Relaxed point defects in SnSi7 (P-43m)

Each is one defect in a periodic cell, named by the atoms that it adds and removes. Nearby atoms may have rearranged, and its site needn't be the most stable one. Unless it was free, the lattice is the bulk crystal's, which may come from another functional.

One interstitial Sn atom (Si42Sn7, charge -1, atomic moments summing to 0.3 μB), loosely relaxed in r2SCAN:
49
Lattice="-5.5821 -5.5821 5.5821 -5.5821 5.5821 5.5821 -5.5821 0 -11.1642" pbc="T T T"
Si -7.223 1.421 -6.952
Si -9.752 4.163 -6.989
Si -9.751 -1.632 -6.915
Sn -5.548 0.006 -5.635
Si -8.259 -2.82 -5.541
Sn -11.157 -0.049 -5.534
Si -8.431 2.83 -5.529
Si -9.469 -4.273 -4.189
Si -6.966 -1.441 -4.098
Si -9.684 1.448 -4.091
Si -12.633 4.069 -4.061
Si -13.037 -3.611 -3.619
Si -2.78 -0.009 -2.839
Si -8.205 0.107 -2.797
Si -11.118 2.776 -2.787
Si -14.03 0.089 -2.701
Sn -10.797 -2.714 -2.649
Si -6.978 -4.097 -1.455
Si -12.566 1.487 -1.463
Si -6.899 1.533 -1.461
Si -9.645 4.12 -1.487
Si -4.052 -1.453 -1.449
Si -9.373 -1.188 -1.253
Sn -5.498 0.01 0.009
Sn -11.13 0.058 0.044
Si -8.317 2.811 -0.028
Si -8.236 -2.759 0.059
Sn -0.076 0.039 0.076
Si -9.658 -4.11 1.414
Si -12.56 -1.493 1.442
Si -7.014 4.137 1.443
Si -6.945 -1.422 1.517
Si -9.647 1.533 1.456
Si -4.134 1.518 1.535
Si -11.079 -2.759 2.734
Si -8.304 0.078 2.749
Si -5.597 -2.826 2.842
Si -13.823 -0.054 2.815
Si -11.096 2.82 2.819
Si -5.599 2.836 2.829
Si -2.913 -0.208 2.885
Si -9.693 -1.345 3.981
Si -7.088 -4.132 4.087
Si -7.001 1.463 4.153
Si -8.475 -2.732 5.423
Sn -11.115 0.009 5.578
Si -8.344 2.772 5.607
Si -7.254 -1.351 7.068
Si -9.715 1.498 7.071

One interstitial Si atom (Si43Sn6, charge -2), loosely relaxed in r2SCAN:
49
Lattice="-5.5821 -5.5821 5.5821 -5.5821 5.5821 5.5821 -5.5821 0 -11.1642" pbc="T T T"
Si -7.101 -1.452 -9.636
Si -7.422 1.373 -7.008
Sn -5.515 0.162 -5.775
Si -8.255 -2.741 -5.606
Si -8.492 2.844 -5.557
Sn -11.212 -0.038 -5.494
Sn -11.239 -5.417 -5.381
Si -9.324 -4.209 -4.158
Si -6.909 -1.373 -4.2
Si -9.723 1.479 -4.102
Si -12.17 -3.262 -3.332
Si -8.212 0.128 -2.881
Si -2.793 -0.03 -2.789
Si -11.164 2.786 -2.791
Si -10.155 -3.256 -2.251
Si -7.024 -4.111 -1.491
Si -4.129 -1.466 -1.459
Si -12.603 1.478 -1.482
Si -6.953 1.532 -1.498
Si -9.647 4.132 -1.524
Si -9.377 -1.283 -1.448
Sn -11.115 -0.036 -0.088
Si -8.264 -2.729 0.021
Sn -5.584 0.015 0.007
Si -8.357 2.804 -0.03
Si -9.618 -4.124 1.417
Si -12.505 -1.586 1.366
Si -9.697 1.461 1.418
Si -7.01 -1.417 1.53
Si -4.14 1.468 1.495
Si -7.035 4.119 1.463
Si -11.071 -2.812 2.72
Si -13.737 -0.143 2.735
Si -8.372 0.044 2.792
Si -11.147 2.801 2.759
Si -5.603 2.802 2.828
Si -5.677 -2.814 2.867
Si -3.012 -0.143 2.852
Si -9.737 -1.415 4.052
Si -7.132 -4.121 4.168
Si -4.24 -1.589 4.218
Si -7.048 1.462 4.169
Si -4.263 4.21 4.207
Si -8.489 -2.729 5.563
Sn -11.164 0.017 5.576
Si -8.392 2.802 5.618
Si -7.367 -1.287 7.028
Si -9.79 1.528 7.084
Si -8.536 0.121 8.467

One interstitial Si atom (Si43Sn6, charge -1, atomic moments summing to 0.4 μB), loosely relaxed in r2SCAN:
49
Lattice="-5.5821 -5.5821 5.5821 -5.5821 5.5821 5.5821 -5.5821 0 -11.1642" pbc="T T T"
Si -7.1 -1.462 -9.637
Si -7.378 1.349 -7.039
Sn -5.509 0.141 -5.76
Si -8.277 -2.767 -5.58
Si -8.472 2.816 -5.579
Sn -11.206 -0.024 -5.518
Sn -11.244 -5.443 -5.403
Si -6.918 -1.383 -4.2
Si -9.369 -4.238 -4.124
Si -9.718 1.464 -4.105
Si -12.141 -3.203 -3.349
Si -8.207 0.115 -2.87
Si -2.792 -0.023 -2.789
Si -11.165 2.783 -2.79
Si -10.183 -3.197 -2.238
Si -7.022 -4.11 -1.493
Si -4.126 -1.459 -1.457
Si -12.611 1.464 -1.476
Si -6.955 1.531 -1.487
Si -9.648 4.117 -1.521
Si -9.362 -1.262 -1.39
Sn -11.122 -0.023 -0.066
Si -8.237 -2.728 0.05
Sn -5.58 0.016 0.008
Si -8.358 2.802 -0.022
Si -9.621 -4.113 1.42
Si -12.512 -1.589 1.358
Si -9.699 1.469 1.43
Si -6.99 -1.41 1.543
Si -4.142 1.469 1.497
Si -7.038 4.127 1.46
Si -11.084 -2.809 2.718
Si -13.743 -0.154 2.741
Si -3.006 -0.151 2.849
Si -8.373 0.04 2.792
Si -11.144 2.812 2.763
Si -5.607 2.812 2.821
Si -5.665 -2.812 2.867
Si -9.755 -1.411 4.041
Si -7.128 -4.111 4.166
Si -4.233 -1.594 4.225
Si -7.049 1.47 4.155
Si -4.252 4.198 4.202
Si -8.513 -2.728 5.538
Sn -11.166 0.018 5.574
Si -8.39 2.803 5.611
Si -7.38 -1.263 6.974
Si -9.788 1.528 7.073
Si -8.541 0.111 8.455

Sn in place of one Si atom (Si83Sn13, charge +2), relaxed in r2SCAN:
96
Lattice="5.5821 11.1642 5.5821 5.5821 5.5821 -11.1642 -5.5821 11.1642 -5.5821" pbc="T T T"
Si 1.454 15.235 -12.603
Si 2.789 13.929 -11.154
Sn -0.002 16.751 -11.183
Si 2.775 19.527 -11.173
Si 4.074 9.725 -9.707
Si 1.448 12.612 -9.713
Si -1.466 15.277 -9.725
Si 4.114 15.27 -9.713
Si 1.45 18.194 -9.708
Si 4.107 20.852 -9.72
Si 2.759 11.183 -8.369
Si 0.006 13.961 -8.406
Si 5.577 13.955 -8.379
Si 2.789 16.745 -8.381
Si 5.573 19.535 -8.386
Si 2.782 22.324 -8.383
Si 5.578 25.107 -8.381
Si 5.468 8.47 -8.285
Si 1.442 9.693 -7.051
Si -1.443 12.617 -7.089
Si 4.109 12.623 -7.053
Si 1.455 15.269 -7.06
Si 7.036 15.273 -7.05
Si 4.113 18.201 -7.056
Si 1.452 20.856 -7.053
Si 7.032 20.852 -7.057
Si 4.109 23.777 -7.056
Si 4.075 7.035 -7.027
Si 7.026 9.719 -7.026
Si -2.703 14.053 -5.698
Si 2.758 8.379 -5.576
Sn -0.017 11.168 -5.586
Sn 5.56 11.182 -5.568
Si 8.347 13.934 -5.583
Si 2.782 13.955 -5.589
Sn 5.572 16.745 -5.592
Sn 0.016 16.764 -5.605
Si 2.792 19.541 -5.594
Si 8.358 19.537 -5.584
Sn 5.576 22.327 -5.596
Si 1.452 7.03 -4.135
Si -1.437 9.653 -4.129
Si 4.106 9.687 -4.129
Sn -4.134 12.609 -4.136
Si 1.457 12.612 -4.134
Si 7.023 12.615 -4.114
Si 9.669 15.243 -4.122
Si -1.442 15.301 -4.141
Si 4.113 15.274 -4.133
Si 1.47 18.198 -4.143
Si 7.029 18.199 -4.131
Si 4.116 20.86 -4.135
Si 2.797 5.601 -2.826
Si 0.011 8.347 -2.794
Si 5.576 8.373 -2.8
Si 2.784 11.163 -2.795
Si -0.008 13.946 -2.808
Si 5.57 13.959 -2.791
Si 2.782 16.742 -2.801
Si 8.358 16.747 -2.801
Si -0.001 19.516 -2.817
Si 5.569 19.535 -2.798
Si 2.782 22.33 -2.807
Si -2.703 11.059 -2.703
Si 1.458 4.144 -1.51
Si -1.467 7.027 -1.469
Si 4.113 7.041 -1.474
Si 1.454 9.688 -1.47
Si 4.108 12.62 -1.471
Si 1.446 15.27 -1.477
Si 7.03 15.276 -1.468
Si -1.472 18.198 -1.473
Si 4.109 18.195 -1.474
Si 1.462 20.825 -1.497
Si -1.446 12.61 -1.447
Sn -0.004 5.573 -0.004
Si 2.786 8.373 -0.006
Sn 0.01 11.159 0.009
Sn 5.572 11.163 -0.012
Si 2.779 13.953 -0.009
Si 8.368 13.953 -0.013
Sn -0.01 16.743 -0.011
Sn 5.569 16.745 -0.007
Si 2.784 19.525 -0.004
Si 1.451 7.036 1.449
Si 7.034 12.617 1.444
Si 4.11 15.27 1.449
Si 4.116 9.691 1.452
Si 1.455 12.618 1.454
Si 1.454 18.19 1.452
Si 2.781 5.585 2.779
Si 2.775 11.167 2.774
Si 5.581 13.955 2.776
Si 2.786 16.741 2.785
Si 4.087 12.632 4.086
Sn 5.473 11.066 5.472

Sn in place of one Si atom (Si83Sn13, charge +1, atomic moments summing to 0.5 μB), loosely relaxed in r2SCAN:
96
Lattice="5.5821 11.1642 5.5821 5.5821 5.5821 -11.1642 -5.5821 11.1642 -5.5821" pbc="T T T"
Sn 1.447 18.193 -15.297
Si 1.451 15.239 -12.593
Sn -0.001 16.755 -11.176
Si 2.783 19.535 -11.168
Si 2.797 13.931 -11.149
Si 4.076 9.735 -9.712
Si 1.455 12.62 -9.71
Si -1.462 15.285 -9.724
Si 4.121 15.28 -9.708
Si 1.457 18.205 -9.706
Si 4.115 20.864 -9.714
Si 2.762 11.177 -8.366
Si 0.011 13.964 -8.403
Si 5.579 13.951 -8.375
Si 2.79 16.744 -8.381
Si 5.577 19.535 -8.38
Si 2.785 22.323 -8.378
Si 5.578 25.108 -8.379
Si 5.465 8.473 -8.283
Si -1.439 12.628 -7.088
Si 1.459 15.28 -7.056
Si 4.114 18.206 -7.054
Si 4.109 23.785 -7.051
Si 4.076 7.045 -7.019
Si 1.441 9.702 -7.044
Si 7.025 9.727 -7.019
Si 4.109 12.628 -7.047
Si 7.035 15.281 -7.046
Si 1.453 20.865 -7.047
Si 7.031 20.864 -7.049
Si -2.701 14.055 -5.697
Sn 11.062 16.647 -5.683
Si 2.76 8.381 -5.569
Sn -0.013 11.174 -5.584
Sn 5.56 11.182 -5.565
Si 8.349 13.935 -5.581
Si 2.784 13.957 -5.583
Sn 5.574 16.748 -5.591
Sn 0.018 16.765 -5.605
Si 2.792 19.54 -5.59
Si 8.358 19.536 -5.584
Sn 5.576 22.332 -5.59
Si 1.454 7.038 -4.127
Si -1.429 9.657 -4.132
Si 4.108 9.698 -4.123
Si 1.457 12.623 -4.125
Si 7.026 12.621 -4.11
Si -1.435 15.31 -4.141
Si 4.117 15.283 -4.13
Si 9.668 15.252 -4.119
Si 1.471 18.203 -4.138
Si 7.032 18.201 -4.127
Si 4.119 20.865 -4.134
Si 2.798 5.595 -2.82
Si 0.013 8.349 -2.784
Si 5.58 8.376 -2.798
Si 2.783 11.162 -2.791
Si -0.006 13.953 -2.798
Si 5.572 13.958 -2.789
Si 2.786 16.74 -2.797
Si 8.361 16.745 -2.793
Si 0 19.518 -2.814
Si 5.574 19.537 -2.797
Si 2.789 22.327 -2.803
Si -2.698 11.042 -2.698
Si 1.453 4.152 -1.506
Si -1.467 7.03 -1.466
Si 4.117 7.046 -1.474
Si 1.456 9.698 -1.461
Si -1.451 12.617 -1.45
Si 4.109 12.625 -1.467
Si 1.45 15.281 -1.467
Si 7.031 15.283 -1.463
Si -1.472 18.202 -1.471
Si 4.113 18.203 -1.472
Si 1.463 20.835 -1.495
Sn 0 5.58 0
Si 2.789 8.369 -0.003
Sn 0.006 11.162 0.007
Sn 5.573 11.166 -0.008
Si 2.783 13.953 -0.004
Si 8.366 13.954 -0.007
Sn -0.01 16.746 -0.01
Sn 5.574 16.75 -0.005
Si 2.784 19.525 -0.003
Si 4.115 15.283 1.448
Si 1.458 7.04 1.458
Si 4.118 9.699 1.452
Si 1.457 12.622 1.457
Si 7.037 12.619 1.451
Si 1.454 18.194 1.454
Si 2.785 5.576 2.785
Si 2.778 11.163 2.779
Si 5.579 13.955 2.777
Si 2.786 16.738 2.787
Si 4.091 12.634 4.092
